Relaxed surfaces of Ta2GaC (P63/mmc)

Miller indices refer to the conventional cell with roughly a = 3.1 Å, c = 13.5 Å. A slab's termination, or an adsorbate's site, needn't be the most stable one. Unless it was free, the lattice is the bulk crystal's, which may come from another functional.

A (10-10) slab (8 C, 8 Ga and 16 Ta atoms), relaxed in PBEsol:
32
Lattice="3.0929 0 0 0 13.5014 0 0 0 26.5068" pbc="T T F"
Ga 1.546 3.375 7.6
Ta 0 1.273 8.553
Ta 0 5.478 8.553
C 1.546 6.835 9.119
C 1.546 13.417 9.119
Ta 0 7.928 10.132
Ta 0 12.324 10.132
Ga 0 3.375 10.241
Ga 1.546 10.126 10.865
Ta 1.546 1.193 11.044
Ta 1.546 5.558 11.044
C 0 6.788 11.926
C 0 13.465 11.926
Ga 1.546 3.375 12.792
Ta 1.546 7.988 12.832
Ta 1.546 12.264 12.832
Ta 0 1.237 13.675
Ta 0 5.513 13.675
Ga 0 10.126 13.715
C 1.546 0.037 14.581
C 1.546 6.714 14.581
Ta 0 7.943 15.462
Ta 0 12.309 15.462
Ga 0 3.375 15.642
Ga 1.546 10.126 16.265
Ta 1.546 1.177 16.375
Ta 1.546 5.574 16.375
C 0 0.084 17.388
C 0 6.667 17.388
Ta 1.546 8.024 17.953
Ta 1.546 12.228 17.953
Ga 0 10.126 18.907

A (10-12) slab (10 C, 10 Ga and 20 Ta atoms), relaxed in PBEsol:
40
Lattice="3.0929 0 0 0 14.5253 0 0 0 27.4209" pbc="T T F"
Ta 0 4.295 7.611
Ga 0 1.67 8.223
Ta 1.546 13.922 8.544
C 1.546 5.297 8.59
C 0 12.468 8.598
Ga 0 8.709 9.146
Ta 1.546 11.107 9.167
Ta 1.546 3.438 9.944
Ta 0 6.033 9.873
Ga 1.546 0.851 10.806
Ta 0 13.007 10.875
C 0 4.305 11.199
C 1.546 11.531 11.246
Ga 1.546 7.756 11.531
Ta 0 10.085 11.64
Ta 0 2.511 12.438
Ta 1.546 5.104 12.474
Ta 1.546 12.054 13.338
Ga 0 14.38 13.304
C 1.546 3.311 13.71
C 0 10.574 13.71
Ga 0 6.768 14.117
Ta 1.546 9.094 14.083
Ta 1.546 1.518 14.947
Ta 0 4.112 14.983
Ta 0 11.063 15.78
Ga 1.546 13.392 15.89
C 0 2.318 16.222
C 1.546 9.617 16.175
Ta 0 8.141 16.546
Ga 1.546 5.771 16.615
Ta 0 0.59 17.548
Ta 1.546 3.185 17.477
Ta 1.546 10.041 18.254
Ga 0 12.439 18.275
C 1.546 1.325 18.831
C 0 8.68 18.822
Ta 1.546 7.226 18.877
Ga 0 4.953 19.198
Ta 0 2.328 19.81

A (0001) slab (2 C, 2 Ga and 4 Ta atoms), relaxed in PBEsol with the first 3 atoms held:
8
Lattice="3.0929 0 0 -1.5464 2.6785 0 0 0 26.2495" pbc="T T F"
Ga 1.546 0.893 12.049
Ta 0 1.786 14.201
C 0 0 15.424
Ta 1.546 0.893 7.486
C 0 0 8.651
Ta 0 1.786 9.884
Ta 1.546 0.893 16.64
Ga 0 1.786 18.837

A (10-13) slab (20 C, 20 Ga and 40 Ta atoms), relaxed in PBEsol:
80
Lattice="3.0929 0 0 0 31.4233 0 0 0 26.4084" pbc="T T F"
C 0 5.691 7.452
Ta 0 3.903 8.33
Ga 1.546 9.187 8.39
Ga 0 24.728 8.393
C 0 28.594 8.416
C 1.546 13.015 8.513
Ta 1.546 19.643 8.456
Ta 1.546 6.414 8.551
Ta 1.546 30.045 8.582
Ga 0 0.942 8.716
Ta 0 14.468 8.699
Ta 0 11.567 8.823
Ga 1.546 16.795 8.767
Ta 1.546 27.162 8.774
Ta 0 22.025 8.883
C 1.546 4.479 9.641
C 0 20.093 9.814
Ta 1.546 2.47 10.571
Ga 0 7.835 10.565
Ta 0 18.162 10.731
Ga 1.546 23.485 10.687
Ta 0 28.783 10.747
Ta 1.546 13.129 10.835
C 0 11.614 10.949
C 1.546 27.264 10.891
Ta 0 5.058 11.042
Ga 1.546 31.15 11.047
Ta 1.546 10.121 11.082
Ta 0 25.765 11.076
Ga 0 15.458 11.191
Ta 1.546 20.722 11.19
C 0 3.085 11.953
C 1.546 18.759 12.125
Ta 0 1.124 12.891
Ga 1.546 6.415 12.944
Ta 1.546 27.462 13.037
Ta 0 11.758 13.106
Ta 1.546 16.808 13.062
Ga 0 22.12 13.064
C 1.546 10.232 13.204
C 0 25.944 13.204
Ta 1.546 3.656 13.346
Ta 0 8.706 13.302
Ga 0 29.767 13.344
Ta 1.546 24.426 13.372
Ga 1.546 14.049 13.465
Ta 0 19.341 13.517
C 1.546 1.706 14.284
C 0 17.379 14.455
Ga 0 5.006 15.218
Ta 1.546 31.166 15.218
Ta 1.546 10.343 15.326
Ta 0 26.123 15.333
Ta 0 15.406 15.367
Ga 1.546 20.738 15.362
C 0 8.85 15.46
C 1.546 24.624 15.518
Ta 1.546 7.335 15.573
Ta 0 2.302 15.677
Ta 0 23.104 15.661
Ga 1.546 28.403 15.722
Ga 0 12.63 15.844
Ta 1.546 17.995 15.838
C 0 0.372 16.594
C 1.546 15.986 16.768
Ta 0 29.862 17.526
Ga 1.546 3.669 17.642
Ta 0 8.897 17.585
Ta 1.546 24.726 17.634
Ta 0 5.996 17.709
Ga 0 19.522 17.693
Ta 1.546 21.843 17.826
C 1.546 7.449 17.896
Ta 1.546 14.051 17.857
Ta 1.546 0.821 17.953
Ga 1.546 11.278 18.019
C 0 23.293 17.992
Ga 0 27.16 18.015
Ta 0 16.562 18.078
C 0 14.774 18.956

A (10-17) slab (28 C, 28 Ga and 56 Ta atoms), relaxed in PBEsol:
112
Lattice="6.1857 0 0 1.5464 23.1047 0 0 0 25.9576" pbc="T T F"
C 1.549 1.777 7.538
Ta 3.094 22.822 7.691
Ta 1.537 3.784 7.791
Ga 1.553 6.558 8.033
Ta 1.548 10.908 7.964
Ta 4.64 10.909 7.958
Ga 4.644 6.638 8.174
C 3.094 12.365 8.188
C 6.187 12.365 8.19
Ga 1.57 17.917 8.439
Ga 4.605 17.919 8.44
C 4.69 22.714 8.943
C 7.683 22.712 8.942
Ta 1.549 13.608 8.969
Ta 4.64 13.607 8.964
Ta 3.065 1.752 9.096
Ta 6.213 1.751 9.096
Ta 1.584 20.586 9.125
Ta 4.603 20.588 9.124
Ta 3.083 8.619 9.325
Ta 6.199 8.62 9.326
Ga 3.252 4.507 9.635
Ga 6.016 4.503 9.641
Ga 3.094 15.817 9.717
Ga 6.185 15.816 9.702
C 4.64 10.03 9.849
C 1.548 10.035 9.857
Ta 3.096 11.487 10.355
Ta 6.184 11.486 10.355
Ta 6.186 22.73 10.458
C 6.186 20.546 10.572
C 3.093 20.558 10.604
Ta 3.093 22.746 10.606
Ta 3.093 18.399 10.778
Ta 6.185 18.386 10.755
Ta 1.546 6.399 10.945
Ta 4.639 6.436 10.968
Ga 1.546 2.326 11.308
Ga 4.639 2.308 11.302
C 3.077 7.867 11.355
C 6.201 7.867 11.356
Ga 1.544 13.476 11.625
Ga 4.641 13.476 11.616
Ta 4.639 9.296 11.847
Ta 1.547 9.312 11.852
Ta 1.533 20.561 12.096
Ta 4.653 20.564 12.095
Ta 1.545 16.197 12.194
Ta 4.642 16.188 12.2
C 4.644 18.382 12.25
C 1.542 18.383 12.251
Ta 3.091 4.27 12.523
Ta 6.187 4.27 12.524
Ga 3.129 0.154 12.827
Ga 6.15 0.152 12.829
C 1.546 5.716 12.979
C 4.639 5.716 12.979
Ga 3.128 11.28 13.129
Ga 6.15 11.278 13.13
Ta 3.091 7.162 13.433
Ta 6.188 7.162 13.435
C 3.098 16.154 13.706
C 6.181 16.155 13.708
Ta 3.095 18.339 13.764
Ta 6.183 18.349 13.757
Ta 3.107 13.975 13.862
Ta 6.172 13.972 13.863
Ta 1.546 2.12 14.106
Ta 4.639 2.136 14.111
Ga 3.095 21.061 14.333
Ga 6.184 21.061 14.342
C 3.078 3.565 14.601
C 6.201 3.565 14.602
Ga 1.547 9.106 14.65
Ga 4.64 9.124 14.655
Ta 1.547 5.033 15.013
Ta 4.64 4.996 14.989
Ta 1.546 16.138 15.18
Ta 4.64 16.151 15.203
Ta 1.546 11.791 15.352
C 1.546 13.979 15.353
C 4.639 13.991 15.385
Ta 4.639 11.806 15.5
Ta 1.543 23.05 15.603
Ta 4.641 23.051 15.603
C 1.545 1.397 16.1
C 4.638 1.402 16.109
Ga 1.545 18.72 16.241
Ga 3.263 6.929 16.316
Ga 6.026 6.925 16.322
Ga 4.64 18.721 16.255
Ta 3.079 2.812 16.631
Ta 6.196 2.813 16.633
Ta 6.222 13.948 16.834
Ta 3.055 13.951 16.833
Ta 3.066 9.681 16.861
Ta 6.213 9.68 16.861
C 3.142 11.825 17.015
C 6.135 11.823 17.014
Ta 3.091 20.929 16.988
Ta 6.185 20.93 16.993
Ga 3.069 16.62 17.518
Ga 6.22 16.618 17.518
Ga 4.635 4.794 17.783
C 1.545 22.172 17.769
C 4.638 22.172 17.767
Ga 1.54 4.874 17.924
Ta 1.545 0.524 17.994
Ta 4.638 0.523 17.999
Ta 1.556 7.648 18.166
Ta 1.546 11.715 18.267
C 1.544 9.655 18.419

A (20-21) slab (16 C, 16 Ga and 32 Ta atoms), relaxed in PBEsol with the first 28 atoms held:
64
Lattice="3.0929 0 0 1.5464 27.1353 0 0 0 27.3483" pbc="T T F"
Ta 1.546 18.495 11.448
Ga 1.546 2.742 11.68
C 3.093 12.907 11.791
Ga 1.546 23.071 11.902
Ta 1.546 7.318 12.134
Ta 3.093 0.512 12.356
C 3.093 19.624 12.457
Ta 1.546 11.601 12.559
Ta 3.093 4.795 12.781
Ga 1.546 16.177 13.013
C 3.093 26.342 13.124
Ga 3.093 9.372 13.235
Ta 1.546 20.754 13.467
Ta 3.093 13.948 13.689
C 1.546 5.925 13.79
Ta 1.546 25.036 13.891
Ta 3.093 18.231 14.114
Ga 3.093 2.478 14.345
C 1.546 12.642 14.456
Ga 3.093 22.807 14.567
Ta 3.093 7.054 14.799
Ta 1.546 0.248 15.021
C 1.546 19.36 15.123
Ta 3.093 11.337 15.224
Ta 1.546 4.531 15.446
Ga 3.093 15.913 15.678
C 1.546 26.078 15.789
Ga 1.546 9.107 15.9
Ta 3.093 5.278 7.704
Ga 1.546 16.704 7.814
C 1.546 6.532 8.37
Ta 3.093 14.514 8.556
Ga 3.093 2.856 8.943
C 1.546 13.114 8.997
Ta 3.093 18.707 8.972
Ta 3.093 7.514 9.489
C 1.546 19.997 9.686
Ta 1.546 0.746 9.867
Ta 3.093 11.932 9.898
Ta 1.546 5.033 10.128
C 1.546 26.496 10.333
Ga 1.546 9.659 10.411
Ga 3.093 16.433 10.424
Ta 3.093 20.971 10.813
Ta 1.546 14.203 11.041
C 3.093 6.186 11.136
Ta 3.093 25.333 11.257
Ta 3.093 20.477 16.11
Ta 1.546 13.641 16.335
C 3.093 5.553 16.541
Ta 3.093 24.782 16.533
Ta 1.546 18.008 16.767
Ga 1.546 2.228 17.015
Ga 1.546 22.55 17.148
Ta 1.546 6.806 17.285
C 3.093 12.466 17.25
Ta 1.546 11.066 17.708
Ta 1.546 27.051 17.681
C 3.093 18.991 17.886
Ga 3.093 8.844 18.437
Ta 1.546 20.282 18.597
C 3.093 25.88 18.586
Ta 1.546 24.477 19.024
Ga 3.093 22.281 19.759

A (10-13) slab (10 C, 10 Ga and 20 Ta atoms), relaxed in PBEsol with the first 16 atoms held:
40
Lattice="3.0929 0 0 1.5464 15.7116 0 0 0 25.4997" pbc="T T F"
C 3.093 3.061 11.145
Ta 3.093 1.097 12.053
Ga 1.546 6.418 12.104
Ta 3.093 11.74 12.154
C 1.546 10.232 12.295
Ta 3.093 8.724 12.437
Ta 1.546 3.656 12.538
Ga 1.546 14.046 12.487
C 1.546 1.691 13.446
Ga 3.093 5.049 14.405
Ta 3.093 15.438 14.355
Ta 1.546 10.37 14.456
C 3.093 8.862 14.597
Ta 1.546 7.354 14.739
Ta 3.093 2.286 14.839
Ga 3.093 12.676 14.789
Ta 3.093 3.957 7.487
Ga 1.546 9.075 7.473
C 1.546 12.968 7.545
Ta 3.093 14.422 7.715
Ga 3.093 1.059 7.806
Ta 1.546 6.351 7.928
Ta 3.093 11.525 7.878
C 1.546 4.407 8.842
Ta 1.546 2.467 9.746
Ga 3.093 7.805 9.742
Ta 1.546 13.106 9.873
C 3.093 11.589 10
Ta 3.093 5.032 10.22
Ta 1.546 10.088 10.158
Ga 3.093 15.454 10.19
C 3.093 0.286 15.764
Ga 1.546 3.776 16.718
Ta 3.093 8.96 16.722
Ta 1.546 14.058 16.846
Ta 3.093 6.075 16.896
Ta 1.546 0.851 17.079
C 1.546 7.525 17.066
Ga 1.546 11.326 17.118
C 3.093 14.774 17.948

A (10-14) slab (10 C, 10 Ga and 20 Ta atoms), relaxed in PBEsol with the first 14 atoms held:
40
Lattice="3.0929 0 0 0 17.2359 0 0 0 24.8136" pbc="T T F"
Ga 0 3.492 11.008
Ta 0 0.696 11.069
Ta 1.546 5.733 11.646
C 0 7.246 11.707
C 0 15.864 11.707
Ta 1.546 8.759 11.769
Ta 0 13.796 12.346
Ga 0 11 12.407
Ga 1.546 1.827 13.106
Ta 1.546 16.267 13.167
Ta 0 4.068 13.744
C 1.546 5.581 13.806
C 1.546 14.199 13.806
Ta 0 7.094 13.867
C 0 10.563 7.354
C 0 1.835 7.606
Ta 1.546 9.113 7.569
Ta 1.546 11.987 7.732
Ga 0 14.24 8.187
Ta 0 17.176 8.222
Ta 1.546 2.389 8.799
Ga 1.546 5.145 8.834
C 1.546 0.321 9.601
Ta 0 7.387 9.553
C 1.546 8.884 9.646
Ta 0 10.41 9.689
Ga 1.546 12.691 10.326
Ta 1.546 15.45 10.255
Ta 1.546 12.099 14.438
Ga 1.546 9.299 14.557
Ta 0 14.567 15.229
Ga 0 0.108 15.462
Ta 1.546 2.472 15.692
Ta 1.546 5.355 15.929
C 0 12.512 15.89
C 0 3.884 16.068
Ta 0 10.467 16.546
Ga 0 7.718 16.671
Ta 1.546 12.814 17.285
Ga 1.546 15.532 17.417

A (10-17) slab (28 C, 28 Ga and 56 Ta atoms), relaxed in PBEsol:
112
Lattice="3.0929 0 0 0 46.2095 0 0 0 25.8563" pbc="T T F"
C 0 3.77 7.431
Ta 0 1.783 7.564
Ta 1.546 25.079 7.677
Ta 1.546 36.185 7.909
Ta 0 13.083 7.958
C 0 37.647 8.112
Ga 0 8.845 8.162
C 1.546 14.541 8.169
Ga 1.546 31.931 8.156
Ga 0 20.116 8.371
Ga 1.546 43.163 8.382
Ta 1.546 4.013 8.74
Ta 0 15.792 8.932
Ta 1.546 38.902 8.873
C 1.546 1.836 8.99
Ta 0 27.074 8.993
Ta 0 22.781 9.096
C 0 24.925 9.068
Ta 1.546 45.824 9.053
Ta 1.546 10.814 9.325
Ta 0 33.915 9.297
Ga 1.546 6.698 9.492
Ga 0 29.796 9.46
Ga 0 41.104 9.633
Ga 1.546 18.004 9.653
C 1.546 35.333 9.818
C 0 12.224 9.865
Ta 1.546 13.681 10.339
Ta 0 36.794 10.285
Ta 0 1.787 10.485
C 0 45.824 10.544
C 1.546 22.717 10.585
Ta 1.546 24.89 10.566
Ta 1.546 20.568 10.722
Ta 0 43.669 10.718
Ta 0 8.629 10.944
Ta 1.546 31.739 10.944
Ga 0 4.502 11.143
Ga 1.546 27.582 11.233
C 1.546 10.063 11.362
C 0 33.171 11.35
Ga 1.546 38.791 11.522
Ga 0 15.664 11.578
Ta 1.546 34.607 11.813
Ta 0 11.491 11.862
Ta 0 18.363 12.14
Ta 0 22.707 12.104
Ta 1.546 41.483 12.131
Ta 1.546 45.83 12.057
C 0 20.539 12.209
C 1.546 43.663 12.202
Ta 1.546 6.448 12.418
Ta 0 29.545 12.414
Ga 1.546 2.313 12.758
Ga 0 25.396 12.829
C 0 7.89 12.928
C 1.546 30.994 12.928
Ga 0 36.593 13.027
Ga 1.546 13.466 13.098
Ta 1.546 9.331 13.438
Ta 0 32.444 13.442
C 0 41.45 13.648
C 1.546 18.326 13.654
Ta 1.546 20.505 13.725
Ta 0 43.626 13.716
Ta 1.546 16.159 13.799
Ta 0 39.281 13.752
Ta 0 4.288 13.995
Ta 1.546 27.382 14.043
Ga 0 0.115 14.278
Ga 1.546 23.198 14.334
C 1.546 5.716 14.494
C 0 28.817 14.506
Ga 1.546 34.406 14.623
Ga 0 11.278 14.713
Ta 0 7.151 14.912
Ta 1.546 30.25 14.912
Ta 0 18.32 15.138
Ta 1.546 41.42 15.134
C 0 16.165 15.312
Ta 1.546 37.099 15.29
C 1.546 39.272 15.272
Ta 0 13.992 15.371
Ta 1.546 2.098 15.518
Ta 0 25.195 15.571
C 0 3.556 15.992
C 1.546 26.656 16.038
Ga 0 20.885 16.223
Ga 1.546 43.984 16.203
Ga 1.546 9.081 16.364
Ga 0 32.192 16.397
Ta 1.546 4.965 16.532
Ta 0 28.074 16.56
Ta 1.546 16.164 16.803
C 0 37.064 16.788
Ta 0 39.208 16.76
C 1.546 13.944 16.867
Ta 0 34.914 16.863
Ta 0 46.196 16.924
Ta 1.546 23.087 16.983
Ta 1.546 11.766 17.117
Ga 1.546 18.826 17.474
Ga 0 41.873 17.486
C 1.546 1.238 17.687
Ga 0 6.934 17.694
C 0 24.341 17.744
Ga 1.546 30.058 17.7
Ta 0 2.696 17.898
Ta 1.546 25.803 17.947
Ta 1.546 36.91 18.179
Ta 0 13.996 18.292
C 0 12.009 18.425

A (11-28) slab (18 C, 18 Ga and 36 Ta atoms), relaxed in PBEsol:
72
Lattice="5.357 0 0 0 18.3123 0 0 0 24.6485" pbc="T T F"
C 2.835 3.933 7.683
Ta 1.779 5.688 7.693
C 2.522 13.089 7.683
Ta 3.578 14.844 7.693
Ga 0.752 8.246 7.806
Ga 4.605 17.402 7.806
Ta 3.594 2.042 8.142
Ta 1.763 11.198 8.142
Ta 4.497 4.803 8.676
Ga 3.565 7.507 8.714
Ta 0.86 13.96 8.676
Ga 1.792 16.663 8.714
C 5.339 2.847 8.805
C 0.018 12.003 8.805
Ta 0.819 0.926 9.239
Ta 4.538 10.082 9.239
Ta 1.739 3.754 9.64
Ta 3.618 12.91 9.64
C 2.66 1.805 10.009
C 2.697 10.961 10.009
Ga 0.911 6.419 10.098
Ga 4.446 15.575 10.098
Ta 1.828 9.021 10.371
Ta 3.529 18.177 10.371
Ta 4.415 2.746 10.876
Ta 0.942 11.902 10.876
C 5.329 0.778 11.166
Ga 3.542 5.388 11.176
C 0.028 9.935 11.166
Ga 1.815 14.544 11.176
Ta 4.462 7.987 11.512
Ta 0.895 17.144 11.512
Ta 1.777 1.701 11.956
Ta 3.58 10.857 11.956
Ga 0.91 4.332 12.324
C 2.678 8.91 12.324
Ga 4.447 13.488 12.324
C 2.678 18.066 12.324
Ta 1.777 6.962 12.693
Ta 3.58 16.119 12.693
Ta 4.462 0.676 13.137
Ta 0.895 9.832 13.137
Ga 3.542 3.275 13.473
C 5.329 7.885 13.482
Ga 1.815 12.432 13.473
C 0.028 17.041 13.482
Ta 4.415 5.917 13.772
Ta 0.942 15.073 13.772
Ta 3.529 8.798 14.277
Ta 1.828 17.954 14.277
Ga 0.911 2.244 14.551
C 2.66 6.858 14.64
Ga 4.446 11.4 14.551
C 2.697 16.014 14.64
Ta 1.739 4.91 15.008
Ta 3.618 14.066 15.008
Ta 0.819 7.737 15.409
Ta 4.538 16.893 15.409
C 5.339 5.816 15.843
C 0.018 14.972 15.843
Ga 3.565 1.156 15.934
Ga 1.792 10.313 15.934
Ta 4.497 3.86 15.972
Ta 0.86 13.016 15.972
Ta 3.594 6.621 16.507
Ta 1.763 15.778 16.507
Ga 0.752 0.417 16.842
Ga 4.605 9.573 16.842
Ta 1.779 2.975 16.955
C 2.835 4.73 16.965
Ta 3.578 12.131 16.955
C 2.522 13.886 16.965

A (10-14) slab (10 C, 10 Ga and 20 Ta atoms), relaxed in PBEsol with the first 16 atoms held:
40
Lattice="3.0929 0 0 0 17.2359 0 0 0 25.4518" pbc="T T F"
Ga 0 6.822 10.947
Ta 0 4.026 11.008
C 0 1.958 11.646
Ta 1.546 9.063 11.585
C 0 10.576 11.646
Ta 1.546 12.089 11.707
Ga 0 14.33 12.346
Ta 0 17.126 12.285
Ga 1.546 5.157 13.045
Ta 1.546 2.361 13.106
C 1.546 0.293 13.744
Ta 0 7.398 13.683
C 1.546 8.911 13.744
Ta 0 10.424 13.806
Ga 1.546 12.665 14.444
Ta 1.546 15.461 14.383
C 0 5.131 7.525
Ga 0 0.428 8.161
Ta 0 3.233 8.159
Ta 1.546 5.7 8.712
Ga 1.546 8.47 8.821
C 1.546 12.264 9.383
C 1.546 3.648 9.539
Ta 0 10.79 9.524
Ta 0 13.678 9.754
Ga 1.546 16.013 10.007
Ta 1.546 1.555 10.244
Ga 0 3.442 15.124
Ta 0 0.69 15.207
Ta 1.546 5.724 15.758
C 0 7.256 15.808
C 0 15.875 15.836
Ta 1.546 8.756 15.906
Ta 0 13.819 16.47
Ga 0 11.077 16.617
Ta 1.546 16.128 17.236
Ga 1.546 1.798 17.319
Ta 0 4.098 17.706
Ta 0 6.983 17.879
C 1.546 5.523 18.081

A (20-23) slab (16 C, 16 Ga and 32 Ta atoms), relaxed in PBEsol with the first 31 atoms held:
64
Lattice="3.0929 0 0 1.5464 28.173 0 0 0 26.4806" pbc="T T F"
Ga 1.546 1.453 11.115
Ta 3.093 10.749 11.087
Ta 1.546 20.329 11.143
C 3.093 4.942 11.222
Ga 1.546 8.432 11.329
Ta 3.093 17.729 11.301
Ta 1.546 27.308 11.357
C 3.093 25.881 11.864
Ta 1.546 5.86 12.427
Ga 3.093 15.157 12.399
Ta 1.546 24.454 12.371
C 1.546 18.647 12.506
Ta 3.093 3.26 12.584
Ta 1.546 12.84 12.641
Ga 3.093 22.137 12.613
C 3.093 11.413 13.147
Ga 3.093 0.689 13.682
Ta 1.546 9.985 13.654
Ta 3.093 19.565 13.71
C 1.546 4.178 13.789
Ga 3.093 7.668 13.896
Ta 1.546 16.965 13.868
Ta 3.093 26.544 13.924
C 1.546 25.117 14.431
Ta 3.093 23.69 14.938
Ta 3.093 5.096 14.994
Ga 1.546 14.393 14.966
C 3.093 17.883 15.073
Ta 1.546 2.496 15.152
Ta 3.093 12.076 15.208
Ga 1.546 21.373 15.18
Ta 3.093 4.724 7.699
Ga 3.093 2.098 8.446
C 1.546 5.832 8.596
Ta 3.093 28.018 8.947
Ta 1.546 18.455 8.976
C 1.546 26.572 9.14
Ga 1.546 15.807 9.775
Ta 3.093 25.266 9.832
Ta 3.093 6.576 9.883
C 3.093 19.529 9.882
Ta 1.546 4.006 10.017
Ga 1.546 22.878 10.041
Ta 3.093 13.536 10.244
C 1.546 12.083 10.426
C 1.546 10.668 15.704
Ta 3.093 9.241 16.196
Ga 3.093 28.131 16.247
Ta 1.546 18.839 16.259
C 3.093 3.3 16.418
Ga 1.546 6.925 16.398
Ta 3.093 16.253 16.524
Ta 1.546 25.738 16.462
C 3.093 24.434 17.153
Ta 1.546 22.986 17.338
Ta 1.546 4.398 17.379
Ga 3.093 13.659 17.532
Ta 1.546 11.255 17.749
C 1.546 17.081 17.746
Ga 3.093 20.738 17.823
C 3.093 9.937 18.422
Ta 1.546 8.478 18.585
Ta 3.093 18.163 18.641
Ga 3.093 6.169 18.881
